Relaxed structures from a DFT study of the reaction O-H* + O-Hf(NEtMe)3* → (O)2Hf(NEtMe)2* + HNEtMe (later ligand exchange; following O-H* + Hf(NEtMe)4 → O-Hf(NEtMe)3* + HNEtMe; the grafted Hf is bonded to one O of the surface) on amorphous SiO2 with 4.1 OH per nm²

They can include metastable forms and reference structures, such as a clean host or a free molecule. Learned potentials proposed many of the starting structures, and made any amorphous part.

A slab (C6H26HfN2O60Si29), relaxed in r2SCAN+rVV10 with the first 34 atoms held:
124
Lattice="12.0481 0 0 -0.1842 12.0409 0 0 0 30" pbc="T T F"
H 6.495 8.504 6
H 1.397 2.37 6.221
H 5.891 4.253 6.189
H 11.44 11.547 6.236
O 0.269 11.59 6.618
O 0.771 2.226 6.933
O 8.161 3.645 7.092
H 10.634 4.226 7.212
Si 6.606 3.958 7.436
Si 6.571 8.685 7.449
Si 0.771 0.764 7.654
O 7.192 10.182 7.744
H 2.94 4.14 7.884
Si 9.444 3.98 8.027
O 5.941 2.668 8.148
O 7.549 7.546 8.092
O 5.076 8.57 8.086
O 2.237 0.405 8.21
O 6.488 5.182 8.481
O 9.145 0.083 8.704
O 11.695 0.874 8.784
O 9.067 5.368 8.81
O 3.884 10.753 8.875
O 9.703 2.679 8.951
Si 7.654 6.183 8.968
Si 7.948 10.878 9
Si 3.326 0.06 9.346
Si 10.2 1.178 9.301
Si 4.285 9.267 9.312
O 8.806 9.659 9.647
O 2.968 8.441 9.835
O 6.863 11.426 10.101
O 5.329 9.28 10.562
O 2.308 11.819 10.685
Si 3.02 4.289 9.319
O 3.022 5.886 9.433
O 4.466 1.165 9.656
Si 5.358 2.514 9.664
O 4.387 3.752 9.987
O 1.814 3.557 10.115
O 7.326 6.416 10.536
Si 2.846 7.01 10.546
O 6.507 2.607 10.811
O 10.329 1.101 10.901
O 1.379 6.77 11.199
Si 9.174 9.494 11.238
O 11.713 3.294 11.464
Si 1.28 3.295 11.623
O 4.123 7.013 11.56
O 10.62 10.056 11.636
O 8.998 3.208 11.71
O 8.994 7.972 11.716
Si 7.077 11.5 11.708
Si 10.418 2.414 11.853
Si 4.955 8.383 11.903
Si 7.588 2.443 12.006
Si 7.661 7.078 11.966
Si 1.994 0.262 12.143
O 7.938 0.867 12.069
O 8.127 10.356 12.114
O 1.911 1.901 12.207
O 0.327 11.762 12.405
O 6.395 7.968 12.493
O 1.683 4.568 12.575
Si 1.146 6.113 12.666
O 5.819 11.325 12.71
O 3.967 9.229 12.852
Si 11.375 10.632 12.95
O 7.971 6.045 13.163
O 11.691 6.097 13.27
O 2.744 11.582 13.264
O 10.669 1.953 13.361
O 7.115 2.799 13.514
O 1.922 7.193 13.613
O 0.088 9.336 13.558
Si 3.343 10.232 13.957
O 10.421 11.404 14.046
H 3.515 4.588 14.101
Si 1.117 8.393 14.398
Si 5.918 11.277 14.361
Si 10.33 0.914 14.554
H 8.01 10.509 14.599
H 3.308 1.926 14.736
Si 8.282 6.406 14.728
Si 11.264 6.364 14.843
O 9.786 7.01 14.831
O 6.213 0.734 14.91
O 8.755 1.094 14.896
Si 7.329 1.898 14.878
O 2.263 9.433 14.877
O 7.108 10.282 14.856
O 4.544 10.669 14.933
C 3.895 4.563 15.121
H 7.084 8.304 15.114
H 4.667 3.796 15.185
H 4.368 5.523 15.338
O 7.189 7.378 15.38
O 0.214 7.533 15.448
H 2.079 1.031 15.636
O 8.307 5.026 15.603
O 11.304 4.966 15.648
C 2.741 1.899 15.671
O 11.249 1.427 15.766
N 1.965 3.113 15.871
H 9.21 4.798 15.868
H 7.377 3.722 16.095
C 2.783 4.305 16.132
O 7.087 2.792 16.182
H 2.116 5.177 16.176
Hf 0.019 3.184 16.283
H 3.46 1.747 16.488
H 3.24 4.217 17.13
H 9.574 2.806 17.409
H 9.774 4.533 17.862
C 9.704 3.511 18.242
N 0.096 3.156 18.297
H 2.163 2.863 18.538
H 8.784 3.441 18.821
C 1.258 2.94 19.138
C 10.921 3.174 19.085
H 10.777 2.198 19.572
H 1.158 2.011 19.716
H 1.389 3.76 19.857
H 11.014 3.914 19.894

A slab (C6H26HfN2O60Si29), relaxed in r2SCAN+rVV10 with the first 34 atoms held:
124
Lattice="12.0481 0 0 -0.1842 12.0409 0 0 0 30" pbc="T T F"
H 6.495 8.504 6
H 1.397 2.37 6.221
H 5.891 4.253 6.189
H 11.44 11.547 6.236
O 0.269 11.59 6.618
O 0.771 2.226 6.933
O 8.161 3.645 7.092
H 10.634 4.226 7.212
Si 6.606 3.958 7.436
Si 6.571 8.685 7.449
Si 0.771 0.764 7.654
O 7.192 10.182 7.744
H 2.94 4.14 7.884
Si 9.444 3.98 8.027
O 5.941 2.668 8.148
O 7.549 7.546 8.092
O 5.076 8.57 8.086
O 2.237 0.405 8.21
O 6.488 5.182 8.481
O 9.145 0.083 8.704
O 11.695 0.874 8.784
O 9.067 5.368 8.81
O 3.884 10.753 8.875
O 9.703 2.679 8.951
Si 7.654 6.183 8.968
Si 7.948 10.878 9
Si 3.326 0.06 9.346
Si 10.2 1.178 9.301
Si 4.285 9.267 9.312
O 8.806 9.659 9.647
O 2.968 8.441 9.835
O 6.863 11.426 10.101
O 5.329 9.28 10.562
O 2.308 11.819 10.685
Si 3.025 4.295 9.318
O 3.04 5.892 9.42
O 4.466 1.165 9.657
Si 5.359 2.514 9.664
O 4.389 3.751 9.988
O 1.818 3.582 10.131
O 7.329 6.418 10.536
Si 2.855 7.007 10.541
O 6.512 2.607 10.805
O 10.336 1.109 10.902
O 1.393 6.743 11.198
Si 9.171 9.498 11.24
O 11.724 3.301 11.482
Si 1.293 3.303 11.639
O 4.131 7.011 11.557
O 10.61 10.075 11.644
O 9.002 3.211 11.712
O 8.999 7.975 11.718
Si 7.074 11.503 11.708
Si 10.424 2.421 11.857
Si 4.96 8.381 11.902
Si 7.591 2.445 12.003
Si 7.665 7.08 11.964
Si 1.993 0.262 12.14
O 7.941 0.868 12.067
O 8.118 10.354 12.116
O 1.924 1.901 12.204
O 0.322 11.779 12.41
O 6.401 7.97 12.492
O 1.707 4.561 12.611
Si 1.159 6.106 12.675
O 5.814 11.332 12.708
O 3.973 9.219 12.859
Si 11.367 10.652 12.956
O 7.971 6.043 13.159
O 2.742 11.566 13.249
O 11.701 6.085 13.272
O 10.667 1.961 13.366
O 7.105 2.804 13.505
O 1.917 7.209 13.609
O 0.083 9.354 13.557
Si 3.343 10.225 13.956
O 10.422 11.423 14.061
Si 1.108 8.404 14.393
Si 5.91 11.285 14.359
Si 10.312 0.933 14.563
H 3.091 1.721 14.607
H 8.002 10.515 14.589
Si 8.281 6.401 14.724
Si 11.263 6.361 14.84
O 9.784 7.003 14.823
O 6.195 0.743 14.907
O 8.734 1.103 14.89
Si 7.309 1.909 14.874
H 3.447 4.127 14.923
O 2.258 9.436 14.88
O 7.103 10.293 14.857
O 4.538 10.672 14.933
H 7.078 8.298 15.106
H 1.71 0.936 15.396
O 7.19 7.375 15.379
O 0.198 7.546 15.438
C 2.507 1.669 15.531
O 8.307 5.023 15.601
O 11.31 4.968 15.656
O 11.205 1.463 15.788
N 1.966 2.982 15.867
C 3.043 3.964 15.934
H 9.21 4.792 15.866
H 1.81 5.749 15.971
H 7.367 3.728 16.094
O 7.064 2.803 16.177
H 3.178 1.305 16.32
Hf 0.03 3.191 16.308
H 3.867 3.537 16.525
C 2.613 5.284 16.542
H 3.447 5.987 16.549
H 9.578 2.822 17.442
H 2.269 5.157 17.571
H 9.791 4.552 17.871
N 0.106 3.166 18.322
C 9.715 3.536 18.265
H 2.172 2.879 18.565
H 8.796 3.483 18.849
C 10.931 3.201 19.11
C 1.266 2.95 19.166
H 10.781 2.231 19.608
H 1.168 2.021 19.744
H 1.392 3.771 19.886
H 11.029 3.95 19.911

A slab (C6H26HfN2O60Si29), relaxed in r2SCAN+rVV10 with the first 34 atoms held:
124
Lattice="12.0481 0 0 -0.1842 12.0409 0 0 0 30" pbc="T T F"
H 6.495 8.504 6
H 1.397 2.37 6.221
H 5.891 4.253 6.189
H 11.44 11.547 6.236
O 0.269 11.59 6.618
O 0.771 2.226 6.933
O 8.161 3.645 7.092
H 10.634 4.226 7.212
Si 6.606 3.958 7.436
Si 6.571 8.685 7.449
Si 0.771 0.764 7.654
O 7.192 10.182 7.744
H 2.94 4.14 7.884
Si 9.444 3.98 8.027
O 5.941 2.668 8.148
O 7.549 7.546 8.092
O 5.076 8.57 8.086
O 2.237 0.405 8.21
O 6.488 5.182 8.481
O 9.145 0.083 8.704
O 11.695 0.874 8.784
O 9.067 5.368 8.81
O 3.884 10.753 8.875
O 9.703 2.679 8.951
Si 7.654 6.183 8.968
Si 7.948 10.878 9
Si 3.326 0.06 9.346
Si 10.2 1.178 9.301
Si 4.285 9.267 9.312
O 8.806 9.659 9.647
O 2.968 8.441 9.835
O 6.863 11.426 10.101
O 5.329 9.28 10.562
O 2.308 11.819 10.685
Si 3.021 4.29 9.319
O 3.025 5.887 9.43
O 4.466 1.165 9.656
Si 5.358 2.514 9.664
O 4.386 3.751 9.988
O 1.815 3.559 10.117
O 7.328 6.415 10.537
Si 2.847 7.009 10.544
O 6.509 2.609 10.808
O 10.334 1.104 10.901
O 1.382 6.762 11.199
Si 9.174 9.495 11.238
O 11.719 3.297 11.478
Si 1.288 3.296 11.627
O 4.124 7.013 11.559
O 10.62 10.058 11.637
O 9.001 3.21 11.707
O 8.995 7.972 11.716
Si 7.078 11.501 11.708
Si 10.421 2.416 11.856
Si 4.956 8.383 11.902
Si 7.591 2.445 12.002
Si 7.662 7.079 11.966
Si 1.994 0.26 12.143
O 7.94 0.869 12.065
O 8.126 10.357 12.113
O 1.917 1.9 12.208
O 0.328 11.762 12.41
O 6.396 7.969 12.491
O 1.703 4.565 12.579
Si 1.157 6.108 12.67
O 5.82 11.33 12.712
O 3.969 9.229 12.852
Si 11.373 10.633 12.952
O 7.971 6.05 13.167
O 11.705 6.079 13.281
O 2.746 11.581 13.262
O 10.661 1.952 13.365
O 7.117 2.804 13.508
O 1.926 7.201 13.608
O 0.084 9.336 13.561
Si 3.345 10.232 13.957
O 10.42 11.403 14.049
Si 1.119 8.394 14.397
Si 5.914 11.288 14.362
Si 10.319 0.912 14.556
H 3.216 4.261 14.624
H 3.21 1.857 14.708
Si 8.284 6.424 14.73
H 8.015 10.562 14.651
Si 11.268 6.362 14.848
O 9.793 7.015 14.825
O 6.197 0.748 14.908
O 8.74 1.08 14.887
Si 7.324 1.903 14.872
O 2.263 9.436 14.877
O 7.111 10.304 14.865
O 4.544 10.67 14.933
H 7.103 8.339 15.105
O 7.201 7.413 15.373
O 0.221 7.529 15.448
C 2.743 4.314 15.613
O 8.295 5.054 15.621
H 2.084 5.191 15.596
H 1.987 1.019 15.68
C 2.666 1.875 15.66
O 11.293 4.971 15.667
O 11.221 1.427 15.778
N 1.92 3.118 15.803
H 9.193 4.826 15.9
H 7.377 3.734 16.083
O 7.098 2.802 16.176
Hf -0.006 3.186 16.296
H 4.386 5.428 16.442
H 3.4 1.736 16.462
H 4.518 3.696 16.717
C 3.814 4.528 16.677
H 9.576 2.815 17.397
H 3.368 4.658 17.664
H 9.782 4.527 17.908
N 0.1 3.122 18.307
C 9.708 3.493 18.253
H 2.162 2.816 18.548
H 8.785 3.406 18.826
C 1.257 2.882 19.149
C 10.92 3.122 19.09
H 10.767 2.131 19.545
H 1.15 1.943 19.71
H 1.39 3.689 19.883
H 11.012 3.836 19.923

A slab (C6H26HfN2O60Si29), relaxed in r2SCAN+rVV10 with the first 34 atoms held:
124
Lattice="12.0481 0 0 -0.1842 12.0409 0 0 0 30" pbc="T T F"
H 6.495 8.504 6
H 1.397 2.37 6.221
H 5.891 4.253 6.189
H 11.44 11.547 6.236
O 0.269 11.59 6.618
O 0.771 2.226 6.933
O 8.161 3.645 7.092
H 10.634 4.226 7.212
Si 6.606 3.958 7.436
Si 6.571 8.685 7.449
Si 0.771 0.764 7.654
O 7.192 10.182 7.744
H 2.94 4.14 7.884
Si 9.444 3.98 8.027
O 5.941 2.668 8.148
O 7.549 7.546 8.092
O 5.076 8.57 8.086
O 2.237 0.405 8.21
O 6.488 5.182 8.481
O 9.145 0.083 8.704
O 11.695 0.874 8.784
O 9.067 5.368 8.81
O 3.884 10.753 8.875
O 9.703 2.679 8.951
Si 7.654 6.183 8.968
Si 7.948 10.878 9
Si 3.326 0.06 9.346
Si 10.2 1.178 9.301
Si 4.285 9.267 9.312
O 8.806 9.659 9.647
O 2.968 8.441 9.835
O 6.863 11.426 10.101
O 5.329 9.28 10.562
O 2.308 11.819 10.685
Si 3.023 4.292 9.319
O 3.044 5.89 9.42
O 4.468 1.164 9.657
Si 5.36 2.514 9.664
O 4.386 3.748 9.989
O 1.816 3.578 10.132
O 7.324 6.413 10.537
Si 2.859 7.006 10.539
O 6.514 2.617 10.804
O 10.339 1.104 10.902
O 1.398 6.747 11.193
Si 9.172 9.489 11.237
O 11.723 3.293 11.493
Si 1.292 3.298 11.64
O 4.132 7.013 11.558
O 10.624 10.044 11.624
O 9.01 3.21 11.718
O 8.99 7.968 11.716
Si 7.081 11.502 11.708
Si 10.426 2.409 11.865
Si 4.956 8.386 11.903
O 7.945 0.872 12.048
Si 7.595 2.447 11.998
Si 7.655 7.078 11.967
Si 1.994 0.259 12.143
O 8.13 10.359 12.113
O 1.919 1.897 12.21
O 0.327 11.758 12.399
O 6.397 7.979 12.491
O 1.7 4.56 12.608
Si 1.161 6.107 12.666
O 5.823 11.342 12.715
O 3.965 9.232 12.85
Si 11.383 10.616 12.935
O 7.945 6.05 13.175
O 11.692 6.114 13.233
O 2.739 11.58 13.268
O 10.667 1.935 13.374
O 7.116 2.798 13.505
O 0.106 9.324 13.536
O 1.935 7.186 13.613
Si 3.34 10.229 13.959
O 10.426 11.372 14.036
Si 1.123 8.383 14.391
Si 5.908 11.302 14.366
Si 10.301 0.871 14.543
Si 8.262 6.46 14.73
H 8.008 10.583 14.666
O 8.712 1.01 14.828
H 3.246 2.059 14.774
Si 11.229 6.386 14.792
O 9.768 7.07 14.776
O 6.176 0.764 14.918
Si 7.333 1.891 14.863
O 2.264 9.425 14.881
O 7.104 10.32 14.874
O 4.541 10.672 14.932
H 3.193 4.496 14.981
H 7.089 8.381 15.098
O 0.203 7.519 15.426
O 7.179 7.453 15.363
H 1.924 1.115 15.451
O 11.198 4.973 15.571
C 2.623 1.93 15.669
O 8.301 5.114 15.658
O 11.157 1.39 15.794
N 1.842 3.149 15.885
C 2.643 4.365 15.922
H 9.217 4.904 15.899
H 7.452 3.74 16.059
H 2.006 5.244 16.061
O 7.207 2.799 16.172
Hf 11.934 3.192 16.225
H 3.991 0.59 16.657
H 3.368 4.357 16.743
C 3.492 1.539 16.857
H 4.272 2.276 17.052
H 9.734 3.089 17.733
H 2.88 1.426 17.755
N 11.777 3.387 18.199
C 10.373 3.382 18.582
H 0.911 5.79 18.84
H 1.657 3.406 18.943
H 10.016 4.362 18.922
C 0.655 3.687 19.276
H 10.172 2.644 19.368
C 0.652 5.155 19.69
H 0.42 3.055 20.145
H 11.723 5.469 20.06
H 1.379 5.331 20.484
